Relaxed point defects in Ba7SrTi8O24 (I4mm)

Each is one defect in a periodic cell, named by the atoms that it adds and removes. Nearby atoms may have rearranged, and its site needn't be the most stable one. Unless it was free, the lattice is the bulk crystal's, which may come from another functional.

One interstitial O atom (Ba14O49Sr2Ti16, charge -2), loosely relaxed in r2SCAN:
81
Lattice="3.9639 -3.9639 8.1763 -3.9639 3.9639 8.1763 -7.9278 -7.9278 0" pbc="T T T"
Ti -5.969 -5.943 2.024
Ti -2 -2.036 1.968
O -5.887 -5.89 3.898
O -2.003 -2.027 3.853
Ba -0.024 -0.003 3.946
Sr -3.941 -4.008 4.032
O -9.749 -5.946 4.053
Ba -3.951 -0.161 4.075
O -5.937 -7.887 5.932
O -3.953 -5.897 5.939
O -1.988 -3.964 5.928
O -5.918 -3.949 5.941
O -3.98 -2.053 5.936
O -7.877 -5.884 5.989
O 0.009 -1.98 5.96
O -1.985 0.009 5.978
Ti -2.028 1.979 5.965
Ti -1.994 -5.981 6.074
Ti -5.939 -5.941 6.078
Ti -5.938 -2.035 6.096
Ti -1.98 -2.034 6.105
Ti 1.971 -1.99 6.104
O -5.824 -9.888 7.895
O -5.951 -2.005 7.948
O -2.096 -1.996 7.904
Ba -7.94 -7.8 7.953
O -2.012 -5.95 7.96
O -9.915 -5.927 7.999
O -5.91 -5.931 7.968
Ba 0.021 -4.119 7.969
Ba -3.982 -7.951 8.111
Ba -7.942 -3.961 8.08
Ba -3.941 -3.955 8.131
Ba -3.945 -0.005 8.093
O 0.005 -2.007 9.145
O -3.864 -9.894 10.084
O -6.015 -7.956 10.096
O -1.946 -7.894 10.067
O -0.006 -5.975 10.064
Ti -9.894 -5.949 10.149
O -7.914 -5.946 10.063
O -3.957 -5.947 10.077
O -9.881 -3.971 10.085
O -5.969 -3.989 10.081
O -1.882 -3.901 10.113
O 1.89 -3.887 10.113
O -7.924 -1.959 10.054
O -4.054 -1.971 10.081
O -5.975 0.013 10.072
O -1.905 -0.039 10.097
O -3.956 1.98 10.078
Ti -5.965 -5.954 10.194
Ti -1.956 -5.993 10.191
Ti -5.917 -1.991 10.196
Ti -1.603 -1.968 10.214
Ti 1.608 -1.961 10.226
O -0.003 -1.833 11.291
O -9.873 -5.963 12.028
O -5.973 -5.969 12.046
O -1.964 -5.988 12.043
Ba -3.982 -7.945 12.144
Ba -3.955 -3.968 12.132
O -5.993 -1.953 12.072
Ba -3.945 -0.015 12.134
Ba -7.934 -3.943 12.16
O -2.143 -2.005 12.241
Sr -7.943 -7.691 12.318
O -5.983 -7.887 14.142
O -7.895 -5.904 14.109
O -3.959 -5.946 14.124
O -5.95 -3.948 14.13
Ti -1.957 -2.02 14.13
O -1.94 0.03 14.125
O -1.965 -3.974 14.174
O -3.997 -2.008 14.163
O 0.002 -1.957 14.151
Ti -5.955 -5.959 14.282
O -5.935 -5.934 16.132
Ba -3.947 -3.983 16.242
O -1.971 -1.986 16.202
Ba -0.028 -0.002 16.285

One interstitial O atom (Ba14O49Sr2Ti16), loosely relaxed in r2SCAN:
81
Lattice="3.9639 -3.9639 8.1763 -3.9639 3.9639 8.1763 -7.9278 -7.9278 0" pbc="T T T"
Ti -5.892 -5.903 2.035
Ti -1.978 -2.022 2.058
O -2.808 -5.739 3.503
O -5.897 -5.929 3.909
O -2.045 -2.053 3.918
Ba -0.001 -0.001 4.017
Sr -4.084 -3.797 4.105
O -5.964 -7.968 5.988
O -7.968 -5.969 5.967
O -3.967 -5.967 6.032
O -5.942 -4.001 5.982
O -2.051 -3.996 6.044
O -4.016 -2.021 5.993
O -0.044 -2.015 5.991
Ti -5.945 -1.934 6.047
O -2.016 -0.046 5.978
Ti -5.921 -9.883 6.122
Ti -9.899 -5.896 6.105
Ti -5.901 -5.907 6.106
Ti -1.964 -1.948 6.135
Ti -1.973 -5.875 6.232
O -5.966 -5.947 7.973
O -5.965 -2.001 8.022
O -2.006 -1.984 7.994
O 1.959 -1.989 7.984
O -2.006 1.968 7.972
Ba -7.931 -7.912 8.099
Ba -3.996 -7.926 8.143
O -2.006 -5.945 8.123
Ba -7.963 -4.002 8.083
Ba -3.969 -3.971 8.125
Ba 0.007 -3.944 8.144
Ba -3.949 0.035 8.088
O -8.074 -2.001 9.828
Ti -5.915 -1.99 9.961
O -5.945 0.025 9.989
O -4.038 -9.917 10.114
O -6.006 -7.932 10.11
O -2.019 -7.935 10.127
O -7.959 -5.978 10.099
O -4.02 -5.958 10.122
O -0.047 -5.98 10.134
O -9.947 -4.013 10.118
O -2.009 -3.994 10.128
O 1.934 -3.971 10.124
O -5.987 -3.95 10.108
O -4.021 -1.984 10.074
O -0.055 -1.974 10.104
O -2.007 -0.027 10.101
O -3.997 1.967 10.12
Ti -5.934 -9.905 10.246
Ti -5.96 -5.969 10.247
Ti -9.896 -5.922 10.243
Ti -1.964 -5.92 10.197
Ti -1.948 -1.924 10.244
O -6.005 -5.984 12.092
O -1.99 -5.977 12.146
O -2.003 -1.961 12.098
O 1.917 -1.958 12.099
O -1.974 1.929 12.092
Ba -3.976 -7.933 12.198
Ba -7.947 -4.001 12.209
Ba -3.936 -4.02 12.194
Ba -0.008 -3.954 12.196
Ba -3.974 0.016 12.204
Sr -7.923 -7.917 12.26
O -5.594 -2.067 12.444
O -6.007 -7.973 14.142
O -7.975 -6.017 14.138
O -0.047 -1.987 14.141
O -3.999 -5.993 14.195
O -2.008 -4.014 14.189
O -1.995 -0.028 14.155
Ti -5.959 -5.909 14.329
O -5.991 -4.031 14.259
O -3.989 -1.998 14.281
Ti -1.967 -1.918 14.311
O -6.044 -5.983 16.163
O -1.981 -1.961 16.169
Ba -3.983 -3.94 16.27
Ba -0.014 -0.008 16.316

One interstitial O atom (Ba14O49Sr2Ti16, charge +2), loosely relaxed in r2SCAN:
81
Lattice="3.9639 -3.9639 8.1763 -3.9639 3.9639 8.1763 -7.9278 -7.9278 0" pbc="T T T"
Ti -6.096 -5.927 2.055
O -3.566 -4.365 2.132
Ti -2 -1.833 2.057
O -5.923 -5.877 3.886
O -2.052 -2.012 3.888
Ba 0 -0.006 4.052
Sr -4.039 -3.887 4.439
O -5.951 -7.92 5.988
O -7.942 -5.929 5.99
O -3.983 -5.913 5.968
O -5.95 -3.959 6.033
O -2.016 -3.95 5.973
O -3.975 -1.981 6.032
O -0.013 -1.981 5.984
O -2 0.01 5.997
Ti -5.939 -9.906 6.136
Ti -9.922 -5.924 6.13
Ti -1.99 -5.928 6.087
Ti -5.957 -5.949 6.154
Ti -5.941 -1.979 6.196
Ti -1.971 -1.96 6.152
O -1.993 -5.933 7.94
O -5.949 -9.904 7.979
O -9.928 -5.925 7.983
O -5.954 -5.949 7.997
O -5.926 -2.003 8.031
O -1.975 -1.975 7.996
Ba -7.937 -7.911 8.094
Ba -3.969 -7.91 8.087
Ba -7.947 -3.97 8.088
Ba -3.923 -4.002 8.128
Ba -0.011 -3.954 8.089
Ba -3.949 0.019 8.093
O -2.017 -7.922 10.048
O -0.009 -5.915 10.039
O -3.987 -9.9 10.118
O -5.968 -7.938 10.098
O -7.945 -5.956 10.097
O -3.995 -5.948 10.117
O -5.97 -3.99 10.104
O -9.856 -3.891 10.099
O -1.98 -3.935 10.121
O 1.971 -3.945 10.118
O -3.943 -1.961 10.102
O 0.007 -1.96 10.094
O -7.82 -1.839 10.059
O -6.093 -0.114 10.058
O -1.97 0.015 10.098
O -4.043 1.926 10.094
Ti -9.853 -6.001 10.235
Ti -1.921 -6.004 10.24
Ti -5.749 -2.181 10.248
Ti -5.928 -6.018 10.258
Ti -1.911 -1.997 10.258
Ti 1.921 -1.922 10.263
O -5.99 -9.863 12.085
O -5.992 -5.988 12.086
O -1.924 -6.001 12.075
O -5.931 -1.998 12.067
O -1.939 -1.939 12.087
O -1.969 1.97 12.07
Ba -3.96 -7.903 12.242
Ba -7.95 -3.958 12.215
Ba -3.909 -4.017 12.233
Ba -0.012 -3.968 12.239
Ba -3.965 0.023 12.208
Sr -0.02 0.021 12.292
O -7.942 -5.968 14.134
O -5.976 -3.965 14.134
O -3.969 -1.957 14.131
O -0.008 -1.947 14.147
O -1.966 0.012 14.14
O -5.987 -7.924 14.151
O -3.965 -5.951 14.18
O -1.979 -3.968 14.185
Ti -5.976 -5.955 14.3
Ti -1.963 -1.938 14.298
O -5.969 -5.938 16.149
Ba -4.028 -3.903 16.06
O -1.991 -1.961 16.148
Ba -7.93 -7.923 16.295

One interstitial O atom (Ba14O49Sr2Ti16, charge -1, atomic moments summing to 0.9 μB), relaxed in r2SCAN:
81
Lattice="3.9639 -3.9639 8.1763 -3.9639 3.9639 8.1763 -7.9278 -7.9278 0" pbc="T T T"
Ti -5.971 -5.965 2.027
Ti -2.007 -2.049 2.005
O -5.897 -5.896 3.886
O -2.008 -2.027 3.855
O -9.734 -5.945 3.99
Sr -3.956 -4.021 4.038
Ba -0.006 -0.004 3.974
Ba -3.96 -0.138 4.057
O -5.929 -7.892 5.949
O -3.944 -5.898 5.932
O -1.988 -3.958 5.935
O -5.904 -3.948 5.945
O -3.968 -2.038 5.94
O -7.874 -5.892 5.984
O 0.011 -1.974 5.968
O -1.986 0.016 5.963
Ti -2.031 1.969 6.003
Ti -5.951 -5.953 6.087
Ti -2.005 -5.984 6.087
Ti -5.942 -2.041 6.102
Ti -1.997 -2.038 6.109
Ti 1.961 -2 6.115
O -5.857 -9.898 7.918
O -9.929 -5.925 7.938
O -2.069 -1.991 7.913
Ba -7.948 -7.81 7.975
O -2.005 -5.953 7.961
O -5.913 -5.93 7.964
Ba 0.011 -4.097 7.993
O -5.942 -1.998 7.955
Ba -3.98 -7.945 8.102
Ba -7.943 -3.971 8.086
Ba -3.946 -3.968 8.121
Ba -3.951 -0.008 8.091
O -0.002 -1.989 9.29
O 0.006 -5.965 10.05
O -3.917 -9.888 10.079
O -5.982 -7.928 10.083
O -1.951 -7.902 10.062
O -7.917 -5.936 10.055
O -3.948 -5.939 10.082
O -9.889 -3.954 10.077
O -5.949 -3.959 10.08
O -1.908 -3.905 10.105
O 1.921 -3.894 10.103
O -3.987 -1.962 10.075
O -7.913 -1.948 10.063
O -5.954 0.024 10.057
O -1.931 -0.001 10.083
O -3.957 1.992 10.072
Ti -5.974 -5.984 10.198
Ti -1.971 -6.011 10.197
Ti -5.922 -2.011 10.2
Ti -1.977 1.95 10.182
Ti -1.816 -1.994 10.255
Ti 1.797 -1.985 10.254
O 0.004 -1.823 11.144
O -9.871 -5.958 12.034
O -5.981 -5.965 12.046
O -1.949 -5.993 12.046
O -5.976 -1.948 12.061
Ba -3.966 -7.941 12.164
Ba -3.963 -3.978 12.155
Ba -7.934 -3.943 12.16
O -2.152 -1.993 12.163
Ba -3.961 -0.017 12.158
Sr -7.946 -7.724 12.337
O -5.975 -7.884 14.126
O -7.897 -5.911 14.124
O -3.949 -5.943 14.135
O -5.943 -3.944 14.135
O 0.01 -1.938 14.077
O -1.94 0.034 14.115
O -1.956 -3.965 14.154
O -3.978 -1.993 14.159
Ti -1.985 -2.029 14.186
Ti -5.963 -5.968 14.285
O -5.938 -5.938 16.137
O -1.957 -1.982 16.118
Ba -3.949 -3.983 16.247
Ba -0.022 -0.01 16.285

One interstitial O atom (Ba14O49Sr2Ti16, charge +1, atomic moments summing to 0.9 μB), loosely relaxed in r2SCAN:
81
Lattice="3.9639 -3.9639 8.1763 -3.9639 3.9639 8.1763 -7.9278 -7.9278 0" pbc="T T T"
Ti -5.901 -5.9 2.052
Ti -1.965 -2.016 2.059
O -2.566 -5.53 3.519
O -5.9 -5.927 3.912
O -2.057 -2.066 3.911
Ba -0.004 -0.007 4.023
Sr -4.123 -3.8 4.107
O -5.965 -7.96 5.988
O -7.961 -5.969 5.978
O -3.958 -5.962 6.028
O -5.946 -3.998 5.978
O -2.046 -4.025 6.031
O -4.023 -2.035 5.978
O -0.052 -2.023 5.99
Ti -5.942 -1.929 5.99
O -2.023 -0.048 5.983
Ti -5.917 -9.878 6.123
Ti -9.914 -5.898 6.105
Ti -5.926 -5.908 6.116
Ti -1.962 -1.948 6.126
Ti -2.001 -5.886 6.302
O -5.967 -5.947 7.974
O -5.969 -2.004 7.982
O -2.013 -1.995 7.986
O 1.958 -1.987 7.987
O -2.008 1.971 7.968
Ba -7.93 -7.919 8.108
Ba -4.007 -7.945 8.146
Ba -7.967 -4.003 8.073
Ba -3.975 -3.971 8.102
Ba 0.024 -3.927 8.141
Ba -3.943 0.038 8.072
O -2.011 -5.954 8.158
Ti -5.901 -2.029 9.84
O -8.028 -2.017 9.924
O -5.969 0.016 9.971
O -4.028 -9.918 10.118
O -6.01 -7.929 10.119
O -2.011 -7.942 10.135
O -7.968 -5.973 10.099
O -4.029 -5.956 10.121
O -0.057 -5.981 10.139
O -9.952 -4.009 10.118
O -2.018 -3.996 10.126
O 1.934 -3.97 10.124
O -6.001 -3.925 10.104
O -4.044 -1.983 10.086
O -0.053 -1.975 10.109
O -2.013 -0.024 10.1
O -4.006 1.961 10.116
Ti -5.933 -9.918 10.25
Ti -5.957 -5.994 10.249
Ti -1.949 -5.917 10.196
Ti -1.936 -1.917 10.241
Ti -9.888 -5.917 10.252
O -6.017 -5.971 12.092
O -2.003 -1.96 12.092
O 1.915 -1.955 12.098
O -1.97 1.927 12.101
Ba -3.985 -7.937 12.201
O -1.991 -5.986 12.159
Ba -7.947 -3.97 12.201
Ba -3.911 -4.041 12.171
Ba -0.002 -3.945 12.193
Ba -3.98 0.003 12.199
Sr -7.934 -7.914 12.269
O -5.681 -2.215 12.493
O -6.015 -7.964 14.146
O -7.975 -6.006 14.139
O -0.042 -1.983 14.143
O -4.009 -5.987 14.186
O -2.011 -4.008 14.183
O -1.996 -0.023 14.153
Ti -5.953 -5.913 14.317
O -5.993 -4.008 14.267
O -3.997 -1.997 14.284
Ti -1.976 -1.913 14.308
O -6.012 -5.973 16.165
O -1.992 -1.965 16.167
Ba -3.976 -3.954 16.271
Ba -0.019 0.001 16.314
